Relaxed structures: amorphous SiO2/HfO2 with an oxide layer of 75% Ge and 25% Ag

Each slab has the added oxide between SiO2 below and HfO2 above. Learned potentials melted, quenched and relaxed it. DFT then relaxed only its middle, for up to 12 steps.

A slab (Ag2Ge6Hf24O109Si24), relaxed in r2SCAN:
165
Lattice="10.5 0 0 0 10.5 0 0 0 29" pbc="T T F"
O 6.674 5.241 5.247
O 9.338 4.465 5.387
O 5.724 2.921 5.491
O 8.583 6.984 5.476
O 5.652 0.36 5.62
O 3.814 4.537 5.702
O 0.122 8.522 5.718
O 7.84 9.416 5.714
O 0.932 2.723 5.763
Si 5.435 4.437 5.945
Si 8.158 5.497 5.876
O 5.369 8.294 5.867
O 1.144 0.239 5.961
O 3.397 1.702 6.054
O 3.029 6.829 6.083
Si 9.041 8.372 6.132
Si 5.002 1.686 6.237
Si 0.051 3.935 6.341
Si 6.322 9.556 6.28
Si 1.845 1.586 6.463
O 1.177 5.092 6.563
O 2.973 9.179 6.608
Si 1.333 9.261 6.565
Si 2.759 5.348 6.664
Si 4.019 7.942 6.698
O 5.596 4.886 7.507
O 8.157 5.403 7.504
O 9.838 3.473 7.736
O 5.412 1.902 7.782
O 8.956 8.503 7.754
O 6.14 9.698 7.898
O 1.737 1.59 8.083
O 4.577 7.365 8.135
O 0.969 8.95 8.121
O 3.217 5.222 8.247
Si 8.679 4.283 8.554
Si 4.744 5.787 8.56
O 9.903 0.354 8.816
Si 9.995 9.21 8.767
O 7.448 3.324 9.012
Si 6.24 2.276 9.124
Si 0.773 1.109 9.319
Si 6.032 9.977 9.494
O 6.833 0.886 9.72
O 9.303 5.161 9.755
O 5.233 3.057 10.095
O 5.16 5.685 10.107
O 4.546 10.312 10.12
O 0.348 2.384 10.204
O 9.672 8.545 10.171
O 1.498 0.018 10.315
O 6.597 8.764 10.438
O 2.244 7.915 10.591
O 1.224 5.429 10.871
Si 5.26 4.338 11.094
Si 10.096 5.354 11.133
Ge 2.521 6.394 11.409
Si 1.806 9.322 11.371
O 3.676 4.31 11.637
Si 4.353 0.132 11.73
Si 0.189 2.639 11.803
Si 9.599 8.299 11.758
O 9.617 6.672 11.947
O 4.06 1.68 12.034
O 9.872 4.041 12.016
Si 6.623 8.791 12.097
O 6.363 4.411 12.207
O 0.494 8.954 12.293
O 3.065 9.791 12.256
O 1.672 2.824 12.405
O 8.231 8.84 12.437
O 5.72 10.105 12.46
O 9.883 1.494 12.557
Si 3.246 2.975 12.575
O 3.245 6.738 12.875
O 5.998 7.497 12.89
Ag 6.915 3.048 13.771
O 3.779 3.251 14.041
Ag 8.002 5.611 13.989
Ge 4.619 7.097 13.975
Hf 9.856 1.575 14.545
O 1.3 1.269 14.894
O 4.849 5.626 14.879
O 4.01 8.405 14.877
O 9.969 3.527 14.964
O 1.968 5.287 15.047
O 7.862 1.781 15.158
Ge 3.496 4.483 15.279
O 9.672 6.617 15.294
O 9.366 10.236 15.293
O 6.205 9.83 15.537
O 1.397 9.027 15.605
Hf 0.227 4.99 15.928
Ge 1.839 0.134 16.086
Hf 10.074 8.429 16.073
Ge 4.712 9.323 16.246
O 3.578 0.187 16.471
Hf 7.665 0.268 16.468
O 3.434 3.554 16.689
O 8.483 8.901 17.229
O 0.923 0.565 17.517
O 5.001 8.274 17.581
O 5.918 1.05 17.691
O 0.665 4.399 17.708
O 0.251 7.784 17.853
O 5.627 4.057 18.049
O 8.529 1.206 18.133
Hf 4.47 2.477 18.075
O 8.465 4.339 18.201
Ge 8.883 2.791 18.835
O 7.482 6.741 19.045
O 2.52 2.416 19.108
Hf 8.981 8.107 19.09
Hf 1.342 0.522 19.437
Hf 1.512 4.148 19.423
Hf 6.741 4.763 19.432
O 2.381 5.932 19.422
Hf 5.828 8.01 19.393
O 2.401 9.43 19.378
Hf 1.448 7.639 19.543
O 7.486 9.403 19.543
Hf 6.637 0.795 19.599
O 10.388 2.662 19.808
O 5.042 2.301 19.949
O 10.311 9.588 19.93
O 7.56 2.719 20
O 5.194 6.166 19.969
O 10.196 6.553 19.987
O 5.1 9.811 20
O 1.021 0.914 21.581
O 6.269 0.906 21.577
O 1.015 4.423 21.578
O 6.264 4.409 21.572
O 1.023 7.928 21.589
O 6.271 7.904 21.58
O 3.74 0.912 21.773
O 8.99 0.913 21.777
O 3.734 4.412 21.765
O 8.987 4.418 21.771
O 3.741 7.915 21.776
O 8.993 7.917 21.784
Hf 4.851 2.663 22.054
Hf 10.1 2.667 22.058
Hf 4.854 6.161 22.055
Hf 10.105 6.167 22.068
Hf 4.856 9.662 22.06
Hf 10.109 9.667 22.072
Hf 2.267 0.916 23.166
Hf 7.516 0.91 23.165
Hf 2.267 4.415 23.161
Hf 7.512 4.411 23.16
Hf 2.272 7.917 23.171
Hf 7.518 7.91 23.168
O 0.966 2.674 23.532
O 6.215 2.662 23.53
O 0.974 6.171 23.541
O 6.219 6.155 23.533
O 6.221 9.659 23.538
O 3.41 2.666 23.583
O 8.657 2.663 23.583
O 3.416 6.161 23.582
O 8.662 6.16 23.592
O 0.972 9.675 23.552
O 3.416 9.667 23.589
O 8.662 9.664 23.594

A slab (Ag2Ge6Hf24O109Si24), relaxed in r2SCAN:
165
Lattice="10.5 0 0 0 10.5 0 0 0 29" pbc="T T F"
O 9.456 5.36 5.311
O 6.75 5.894 5.332
O 4.896 7.964 5.306
O 4.37 0.25 5.607
O 0.571 7.324 5.607
O 1.628 4.806 5.693
O 2.514 9.02 5.708
O 4.18 5.397 5.764
Si 5.356 6.507 5.926
Si 0.357 5.767 6.046
Si 4.083 9.208 6.031
O 6.089 2.103 6.073
O 3.513 2.834 6.052
Si 8.049 5.33 6.137
O 0.042 10.028 6.061
Si 1.043 8.726 6.267
Si 4.574 1.642 6.425
Si 3.06 4.377 6.365
O 7.927 3.803 6.646
O 8.487 1.21 6.843
Si 7.349 2.369 7.054
Si 9.803 0.37 7.265
O 8.207 6.273 7.458
O 5.62 6.753 7.508
O 4.476 9.098 7.612
O 0.142 5.611 7.667
O 1.114 8.47 7.859
O 4.504 1.344 8.03
O 0.369 1.413 7.969
O 2.906 4.525 7.989
Si 4.758 7.742 8.445
O 9.441 9.755 8.393
O 6.78 2.412 8.59
Si 9.351 6.058 8.572
O 3.315 7.041 8.612
Si 0.017 8.71 9.017
Si 3.161 5.555 9.178
Si 5.458 1.735 9.274
O 9.634 7.417 9.346
Si 0.17 1.733 9.611
O 5.657 8.16 9.723
O 8.944 4.999 9.758
O 5.818 0.345 9.973
O 0.294 3.29 9.962
O 4.494 5.139 10.044
O 1.908 5.692 10.124
O 9.185 1.229 10.165
O 0.852 8.967 10.329
O 1.302 0.979 10.532
O 4.777 2.61 10.5
Si 6.183 9.414 10.593
O 7.793 9.472 10.819
Si 9.867 4.272 10.892
Si 4.428 4.043 11.249
Si 8.647 0.263 11.383
Si 0.988 10.141 11.4
O 0.218 5.361 11.745
Si 1.827 5.455 11.727
O 2.947 4.243 11.911
O 5.323 9.382 11.978
O 9.232 3.433 12.137
O 10.034 10.293 12.107
O 2.13 9.597 12.39
O 7.685 0.881 12.541
O 5.5 4.14 12.486
O 2.3 6.81 12.487
Ag 5.164 1.244 12.867
O 5.632 6.769 12.975
Si 2.216 8.217 13.281
Ge 5.242 8.397 13.42
Si 9.921 3.492 13.668
O 0.952 3.883 13.76
Ge 5.454 5.275 13.864
O 3.62 8.381 14.085
O 0.933 8.18 14.25
O 9.55 2.076 14.409
Hf 8.118 0.79 14.499
O 6.171 9.306 14.545
O 9.078 4.59 14.578
O 3.948 4.976 14.712
O 9.298 9.789 14.748
O 4.481 1.046 15.094
O 6.986 2.693 15.053
O 1.362 0.074 15.195
O 6.605 5.38 15.169
Si 0.281 9.352 15.196
Ge 7.795 4.202 15.678
Ag 0.998 4.624 15.799
Ge 5.664 1.92 16.131
O 6.855 0.57 16.204
O 2.823 2.863 16.221
Ge 3.829 4.282 16.332
Hf 2.692 0.875 16.363
Hf 5.528 9.546 16.469
O 6.097 7.709 16.716
O 0.098 8.711 16.654
O 5.34 3.492 16.9
O 3.502 9.316 16.862
O 8.46 4.14 17.323
O 3.786 5.637 17.449
O 4.697 1.068 17.604
O 1.194 1.133 17.805
O 8.603 1.355 17.833
O 1.087 3.914 17.926
O 1.189 6.526 17.864
Hf 2.962 7.636 17.991
O 8.262 6.91 18.137
Hf 10.097 2.604 18.22
Hf 10.138 7.837 18.335
Ge 6.59 7.685 18.426
O 6.85 9.438 18.506
O 4.768 7.55 18.859
O 1.716 8.79 19.006
Hf 8.109 5.096 19.341
Hf 8.131 0.287 19.37
Hf 4.677 2.117 19.363
O 3.608 3.782 19.427
O 6.332 4.15 19.368
Hf 1.153 5.173 19.444
O 9.747 9.476 19.366
Hf 1.195 0.1 19.539
Hf 4.717 5.434 19.471
O 9.754 3.973 19.662
O 2.838 6.372 19.916
O 10.087 6.477 19.939
O 6.637 6.589 19.935
O 2.987 1.159 19.953
O 6.492 1.401 19.978
O 10.073 1.403 19.951
O 1.226 0.058 21.611
O 4.736 0.058 21.612
O 8.226 0.057 21.615
O 1.226 5.309 21.611
O 4.733 5.309 21.613
O 8.226 5.306 21.615
O 1.225 2.582 21.804
O 4.728 2.583 21.806
O 8.225 2.582 21.812
O 1.228 7.833 21.803
O 4.73 7.833 21.807
O 8.228 7.832 21.809
Hf 2.978 1.469 22.095
Hf 6.476 1.466 22.1
Hf 9.975 1.467 22.098
Hf 2.978 6.719 22.095
Hf 6.479 6.716 22.099
Hf 9.976 6.718 22.097
Hf 1.227 4.053 23.193
Hf 4.728 4.053 23.195
Hf 8.226 4.052 23.198
Hf 1.229 9.303 23.194
Hf 4.731 9.303 23.196
Hf 8.229 9.302 23.198
O 2.979 0.095 23.564
O 6.478 0.093 23.574
O 9.977 0.095 23.57
O 2.975 2.905 23.619
O 6.474 2.902 23.625
O 9.978 2.904 23.622
O 2.976 5.345 23.565
O 6.477 5.343 23.572
O 9.976 5.345 23.569
O 2.978 8.155 23.62
O 6.479 8.152 23.625
O 9.98 8.155 23.621

A slab (Ag2Ge6Hf24O109Si24), relaxed in r2SCAN:
165
Lattice="10.5 0 0 0 10.5 0 0 0 29" pbc="T T F"
O 3.771 7.743 5.302
O 9.585 5.311 5.405
O 9.465 2.635 5.528
O 9.933 0.17 5.58
O 1.26 6.575 5.579
O 5.697 9.625 5.582
O 1.648 9.165 5.68
O 7.476 1.032 5.943
Si 2.315 7.725 5.998
O 9.752 8.157 5.958
Si 10.224 6.617 6.144
O 6.062 6.858 6.073
Si 5.131 8.196 6.089
Si 9.016 1.282 6.296
O 4.958 1.707 6.279
Si 9.757 3.975 6.334
Si 0.182 9.459 6.296
Si 6.038 0.501 6.405
O 5.662 4.224 6.647
O 0.708 3.971 7.051
Si 4.71 3.021 7.217
O 3.136 3.356 7.245
Si 5.891 5.716 7.247
O 8.655 4.036 7.522
O 2.402 7.455 7.608
O 9.818 6.382 7.715
O 4.741 8.423 7.66
O 9.345 1.273 7.917
O 0.458 9.829 7.872
O 6.136 0.165 7.965
Si 1.774 3.389 8.116
O 4.539 5.926 8.139
O 7.151 5.95 8.236
Si 8.667 5.42 8.356
Si 3.788 7.325 8.415
O 1.317 1.88 8.547
Si 0.189 0.711 8.706
O 5.104 2.772 8.761
O 1.977 4.343 9.367
Si 6.454 10.249 9.493
O 7.857 9.454 9.641
O 8.997 5.481 9.963
O 3.532 7.693 9.962
O 10.236 0.156 10.15
O 6.649 1.185 10.237
Si 5.553 2.365 10.219
O 9.899 7.952 10.345
O 5.251 9.547 10.31
Si 9.235 9.407 10.502
Si 1.365 4.341 10.894
O 4.189 2.033 10.995
Ag 8.735 3.005 10.961
Si 9.868 6.453 10.994
O 0.299 3.209 11.095
O 6.358 3.488 11.104
O 0.863 5.878 11.113
Si 4.045 8.759 11.078
O 2.845 9.774 11.57
O 2.695 4.159 11.841
O 8.899 9.641 12.071
Si 3.465 2.817 12.23
O 4.636 7.94 12.346
O 9.248 6.54 12.485
Si 6.251 3.467 12.74
O 2.445 1.727 12.793
Si 2.299 0.126 12.867
O 6.851 4.91 13.115
O 4.72 3.228 13.211
O 0.694 10.416 13.158
O 7.136 2.192 13.285
Si 9.758 9.723 13.424
Ge 4.341 7.666 14.056
O 10.178 8.33 14.133
O 3.247 10.208 14.101
Ge 9.565 6.577 14.251
O 9.519 4.787 14.374
O 2.661 7.545 14.417
Si 6.658 5.693 14.515
O 8.536 10.28 14.454
O 5.142 6.181 14.618
Ge 7.679 1.333 14.705
O 7.76 6.949 14.763
O 5.559 8.772 14.844
O 8.937 2.317 15.406
O 6.998 4.524 15.627
Ge 8.743 4.036 15.722
O 6.459 0.746 15.807
O 0.029 6.711 15.83
Hf 1.35 8.474 15.786
Hf 4.28 10.27 15.785
Hf 7.32 8.812 16.115
O 0.388 10.186 16.171
O 3.108 9.009 16.59
O 3.302 1.219 16.677
O 9.104 4.625 17.302
O 5.78 9.387 17.36
O 8.316 10.035 17.38
Ag 6.576 6.121 17.484
O 8.39 7.559 17.508
O 0.861 2.651 17.587
Hf 10.325 0.891 17.671
O 4.558 6.96 17.846
O 1.105 7.93 17.758
O 8.475 2.013 17.926
Hf 10.25 6.311 17.938
O 1.66 5.443 18
Hf 6.852 0.826 18.172
O 5.068 1.79 18.198
Ge 3.277 0.98 18.409
Ge 3.178 6.164 18.534
O 1.593 0.354 18.559
O 6.762 4.464 18.98
Hf 1.327 3.566 19.22
Hf 5.127 8.529 19.216
Hf 8.585 3.502 19.293
O 3.602 4.641 19.273
Hf 8.437 8.72 19.299
O 3.677 9.962 19.301
O 10.042 9.964 19.28
Hf 5.194 3.39 19.405
Hf 1.407 9.044 19.385
O 10.176 4.815 19.456
O 6.773 9.936 19.595
O 3.08 2.22 19.707
O 10.13 7.445 19.737
O 10.249 2.251 19.838
O 3.048 7.448 19.784
O 6.746 7.415 19.808
O 6.867 2.123 19.875
O 1.47 3.336 21.442
O 4.976 3.335 21.436
O 8.474 3.336 21.439
O 1.475 8.586 21.452
O 4.977 8.587 21.452
O 8.478 8.59 21.453
O 1.474 0.809 21.64
O 4.975 0.807 21.639
O 8.475 0.808 21.646
O 1.476 6.061 21.64
O 4.976 6.061 21.635
O 8.475 6.063 21.641
Hf 3.225 1.925 21.922
Hf 6.724 1.923 21.924
Hf 10.224 1.926 21.928
Hf 3.226 7.178 21.933
Hf 6.725 7.178 21.932
Hf 10.226 7.179 21.934
Hf 1.474 4.589 23.026
Hf 4.975 4.588 23.021
Hf 8.473 4.588 23.024
Hf 1.475 9.843 23.035
Hf 4.974 9.842 23.036
Hf 8.475 9.84 23.039
O 3.226 3.296 23.392
O 6.723 3.294 23.393
O 10.221 3.296 23.399
O 3.225 8.548 23.406
O 6.726 8.546 23.408
O 10.228 8.548 23.409
O 3.224 0.492 23.457
O 6.721 0.489 23.46
O 10.226 0.491 23.461
O 3.226 5.736 23.454
O 6.722 5.735 23.453
O 10.224 5.736 23.454

A slab (Ag2Ge6Hf24O109Si24), relaxed in r2SCAN:
165
Lattice="10.5 0 0 0 10.5 0 0 0 29" pbc="T T F"
O 0.125 0.099 5.212
O 0.422 7.996 5.269
O 2.744 9.601 5.419
O 8.546 9.056 5.515
O 8.246 1.367 5.636
Si 1.164 9.407 5.677
O 7.656 3.997 5.82
O 8.871 6.288 5.779
Si 9.131 0.048 5.918
Si 9.46 7.758 5.999
O 4.395 0.877 6.368
O 6.388 6.367 6.356
O 4.925 8.612 6.433
Si 7.792 2.586 6.626
Si 7.702 5.45 6.555
Si 3.871 9.848 6.603
O 3.899 6.18 7.076
Si 5.206 7.167 7.116
O 3.931 3.467 7.18
O 6.352 2.299 7.279
O 1.158 9.436 7.289
Si 4.771 2.083 7.412
O 9.299 10.493 7.548
O 9.624 7.905 7.635
O 8.867 2.793 7.837
Si 3.706 4.853 8.012
Si 10.282 9.322 8.095
O 7.91 5.144 8.16
O 3.472 9.816 8.191
O 2.251 5.004 8.71
O 5.641 7.363 8.681
O 4.45 1.598 8.925
Si 8.786 3.986 8.948
O 10.137 4.83 9.123
O 4.762 4.72 9.285
Ag 6.732 0.913 9.367
Si 3.498 0.278 9.475
O 1.219 2.961 9.731
Si 1.096 4.549 9.714
O 10.187 9.159 9.7
O 7.465 9.36 9.708
O 2.001 0.627 9.917
Si 6.657 7.879 9.873
O 8.224 3.36 10.297
O 8.13 7.244 10.319
O 9.966 1.315 10.504
Si 8.846 8.747 10.544
Si 1.054 1.688 10.673
O 4.074 9.903 10.66
Si 4.553 4.581 10.912
O 1.218 5.255 11.157
O 5.725 7.979 11.162
Si 8.813 2.184 11.254
O 3.276 3.631 11.35
O 7.59 1.174 11.511
O 3.819 5.905 11.588
O 5.851 4.061 11.694
Si 4.82 9.119 11.871
O 9.095 9.209 12.045
Si 2.54 4.963 12.072
O 1.328 1.948 12.241
O 5.68 10.322 12.464
O 9.387 2.765 12.623
Si 6.829 0.798 12.93
O 3.989 8.439 13.055
Si 5.99 3.745 13.33
Si 0.157 2.054 13.408
O 6.289 2.165 13.508
O 2.167 4.941 13.599
Si 9.255 9.752 13.629
O 10.305 0.511 13.712
O 7.264 4.614 13.814
O 7.808 10.495 13.913
O 4.658 4.063 14.149
O 6.387 7.225 14.182
O 0.491 3.036 14.624
Ge 4.83 7.955 14.56
O 9.601 8.595 14.603
Ge 0.948 4.735 14.894
O 10.471 6.108 14.87
Ge 7.042 5.832 15.059
O 5.152 9.605 15.172
O 3.847 6.822 15.388
Ag 3.6 0.51 15.82
Hf 4.014 4.881 15.876
O 8.292 5.969 16.214
O 1.984 4.79 16.282
O 5.952 5.187 16.277
Hf 9.854 7.45 16.295
Ge 6.479 10.173 16.274
O 6.915 1.342 16.397
O 7.579 8.855 16.471
O 2.782 2.12 16.835
O 0.875 8.733 16.844
O 0.361 6.352 17.816
O 3.867 4.489 17.885
O 5.643 9.996 17.86
O 8.729 3.544 18.078
O 6.248 3.592 18.182
Hf 7.216 5.366 18.222
O 6.025 7.07 18.176
O 8.646 7.27 18.174
O 2.906 10.266 18.228
Hf 7.409 1.939 18.315
O 2.926 7.241 18.285
Ge 1.933 8.764 18.252
O 8.307 0.029 18.406
Ge 2.119 1.755 18.377
Hf 1.973 5.288 18.453
Hf 7.229 8.703 18.587
O 1.243 3.369 18.715
O 0.625 0.969 18.822
O 0.614 8.741 19.505
O 5.825 1.643 19.618
Hf 4.777 3.657 19.573
Hf 4.556 10.422 19.595
Hf 9.928 3.662 19.667
Hf 9.97 6.974 19.673
Hf 4.586 7.077 19.677
Hf 9.777 10.447 19.721
O 3.254 1.861 19.842
O 5.865 5.336 19.892
O 8.569 5.313 19.987
O 8.781 1.876 20.118
O 3.313 5.307 20.137
O 0.633 5.356 20.075
O 5.81 8.813 20.053
O 8.616 8.716 20.203
O 3.326 8.785 20.2
O 4.47 0.052 21.776
O 9.722 0.053 21.788
O 4.47 3.559 21.781
O 9.721 3.555 21.789
O 9.723 7.05 21.788
O 4.47 7.051 21.778
O 1.943 0.052 21.974
O 7.195 0.053 21.978
O 1.941 3.555 21.968
O 7.196 3.554 21.978
O 1.94 7.049 21.974
O 7.194 7.053 21.98
Hf 3.059 1.804 22.256
Hf 8.312 1.803 22.268
Hf 3.061 5.303 22.261
Hf 8.312 5.305 22.272
Hf 3.058 8.801 22.258
Hf 8.31 8.803 22.27
Hf 0.477 0.051 23.369
Hf 5.72 0.052 23.362
Hf 0.478 3.552 23.369
Hf 5.724 3.553 23.366
Hf 0.475 7.05 23.372
Hf 5.72 7.052 23.366
O 4.427 1.804 23.73
O 9.682 1.803 23.743
O 4.426 5.311 23.739
O 9.68 5.308 23.748
O 4.427 8.804 23.731
O 9.683 8.804 23.741
O 1.625 1.805 23.785
O 6.869 1.803 23.789
O 1.624 5.298 23.792
O 6.868 5.301 23.794
O 1.625 8.8 23.791
O 6.869 8.803 23.794

A slab (Ag2Ge6Hf24O109Si24), relaxed in r2SCAN:
165
Lattice="10.5 0 0 0 10.5 0 0 0 29" pbc="T T F"
O 7.008 1.477 5.495
O 7.602 4.289 5.528
O 7.91 9.407 5.581
O 3.692 1.853 5.696
O 3.615 4.779 5.796
O 8.846 6.849 5.754
O 2.352 7.379 5.871
O 5.194 10.15 5.899
O 0.074 8.82 6.104
Si 6.789 10.482 6.14
O 2.514 9.981 6.198
Si 7.038 2.917 6.265
Si 9.007 8.393 6.307
Si 3.836 0.393 6.449
Si 7.943 5.652 6.401
Si 3.943 3.288 6.45
Si 2.973 6.073 6.619
Si 1.629 8.667 6.592
O 6.534 6.389 6.713
O 5.534 3.272 6.806
O 8.116 2.613 7.431
O 1.665 5.462 7.37
O 4.109 6.675 7.624
O 2.869 3.189 7.68
O 8.678 5.124 7.765
O 6.96 10.434 7.761
O 8.649 8.45 7.905
O 0.127 3.354 7.983
Si 5.672 6.67 8.044
O 3.984 0.674 8.055
Si 1.584 4.051 8.148
O 1.655 8.47 8.218
Si 9.042 3.619 8.279
O 6.181 8.06 8.74
Si 7.398 9.168 8.681
O 5.913 5.393 9.012
Si 3.663 0.526 9.575
O 8.802 3.42 9.847
O 1.746 4.366 9.801
Si 1.72 8.77 9.806
O 2.264 10.305 9.945
O 3.715 2.062 10.008
O 7.88 9.811 10.059
O 4.894 10.221 10.261
O 0.253 8.574 10.437
Si 5.812 5.339 10.652
O 2.715 7.81 10.665
O 5.432 3.804 11.077
O 7.256 5.811 11.159
Si 9.272 2.945 11.323
O 4.756 6.418 11.267
Si 4.308 2.668 11.36
Si 1.612 3.946 11.382
O 0.395 2.859 11.451
Si 8.089 10.437 11.537
O 8.603 1.482 11.577
Si 3.735 7.518 11.89
Si 10.173 8.303 11.933
Si 5.141 10.296 11.859
O 3.007 3.364 11.993
O 9.519 6.821 11.979
O 4.734 1.352 12.253
O 8.833 4.146 12.325
Si 8.364 5.726 12.332
O 9.106 9.463 12.289
O 6.676 10.244 12.293
O 4.39 8.947 12.418
O 1.37 5.088 12.546
O 0.856 8.582 13.002
O 3.126 6.843 13.263
O 7.754 5.994 13.785
Si 2.216 5.595 13.884
O 5.849 3.606 14.068
O 3.056 1.779 14.305
O 0.007 0.654 14.479
O 3.253 4.493 14.527
Ge 0.598 9.456 14.529
Ge 4.301 3.069 14.636
O 7.618 0.957 14.753
Ag 1.072 2.996 14.857
Ag 4.752 7.554 14.899
O 6.956 8.677 14.858
O 9.126 3.069 15.041
O 2.268 9.588 15.03
O 1.271 5.957 15.147
Hf 7.418 4.37 15.164
O 9.778 8.602 15.242
Ge 9.205 1.389 15.411
O 4.812 10.014 15.493
Ge 6.596 10.246 15.458
Ge 3.263 0.5 15.571
O 9.023 5.508 15.801
O 6.285 5.986 15.832
Hf 8.264 7.389 15.775
O 4.833 2.06 15.98
Hf 0.243 5.546 16.907
O 2.401 0.965 17.003
O 7.035 0.021 17.183
O 9.643 1.226 17.18
O 1.378 3.682 17.241
O 6.84 3.861 17.175
O 9.615 7.207 17.464
O 7.071 7.778 17.472
O 4.232 4.182 17.55
O 4.328 7.533 17.593
Hf 5.489 5.8 17.667
O 9.585 3.975 17.78
Hf 5.358 2.406 17.908
O 4.661 0.49 18.081
Ge 0.141 2.531 18.106
Hf 5.568 9.194 18.122
O 1.67 5.971 18.425
O 1.793 9.226 18.717
Hf 2.769 0.437 18.945
Hf 2.748 4.113 18.945
Hf 8.191 0.427 19.035
O 6.957 2.177 19.116
Hf 8.042 4.067 19.062
O 6.86 5.738 19.08
Hf 8.391 7.525 19.065
Hf 2.798 7.568 19.058
O 1.515 2.165 19.197
O 9.432 2.18 19.511
O 4.043 2.488 19.469
O 4.024 5.755 19.525
O 9.394 9.325 19.471
O 6.894 9.359 19.511
O 9.311 5.747 19.613
O 4.146 9.159 19.597
O 2.932 0.533 21.172
O 8.181 0.516 21.171
O 2.932 4.027 21.165
O 8.181 4.017 21.166
O 2.931 7.535 21.169
O 8.181 7.519 21.169
O 0.211 0.526 21.367
O 5.461 0.524 21.364
O 0.21 4.024 21.367
O 5.46 4.024 21.361
O 0.209 7.529 21.369
O 5.46 7.527 21.363
Hf 4.349 5.776 21.647
Hf 4.345 2.275 21.65
Hf 9.597 2.273 21.653
Hf 9.598 5.773 21.652
Hf 4.344 9.276 21.654
Hf 9.594 9.276 21.656
Hf 1.681 0.529 22.759
Hf 6.93 0.519 22.756
Hf 1.686 4.026 22.753
Hf 6.933 4.019 22.751
Hf 1.683 7.529 22.756
Hf 6.932 7.52 22.754
O 2.979 2.282 23.127
O 8.226 2.268 23.124
O 2.982 5.779 23.119
O 8.23 5.763 23.124
O 2.977 9.28 23.129
O 8.226 9.264 23.13
O 0.536 2.278 23.183
O 5.784 2.272 23.178
O 0.541 5.778 23.178
O 5.788 5.773 23.175
O 0.534 9.281 23.185
O 5.783 9.272 23.182
